Relaxed structures from a DFT study of a free-standing 0.21 nm thick (110) film of IrAl (Pm-3m); 1 atomic layer

They can include metastable forms, forms that only their symmetry keeps from distorting, and reference structures, such as a clean host or a free molecule. Many lattices were held, and may come from another functional.

A film (1 Al and 1 Ir atoms), relaxed in PBEsol:
2
Lattice="2.994 0 0 0 4.2341 0 0 0 15" pbc="T T F"
Ir 0 0 7.5
Al 1.497 2.117 7.5

A film (1 Al and 1 Ir atoms), relaxed in r2SCAN:
2
Lattice="2.994 0 0 0 4.2341 0 0 0 15" pbc="T T F"
Ir 0 0 7.5
Al 1.497 2.117 7.5

A film (1 Al and 1 Ir atoms, net moment 0.7 μB), relaxed in r2SCAN:
2
Lattice="2.994 0 0 0 4.2341 0 0 0 15" pbc="T T F"
Ir 0 0 7.5
Al 1.497 2.117 7.5
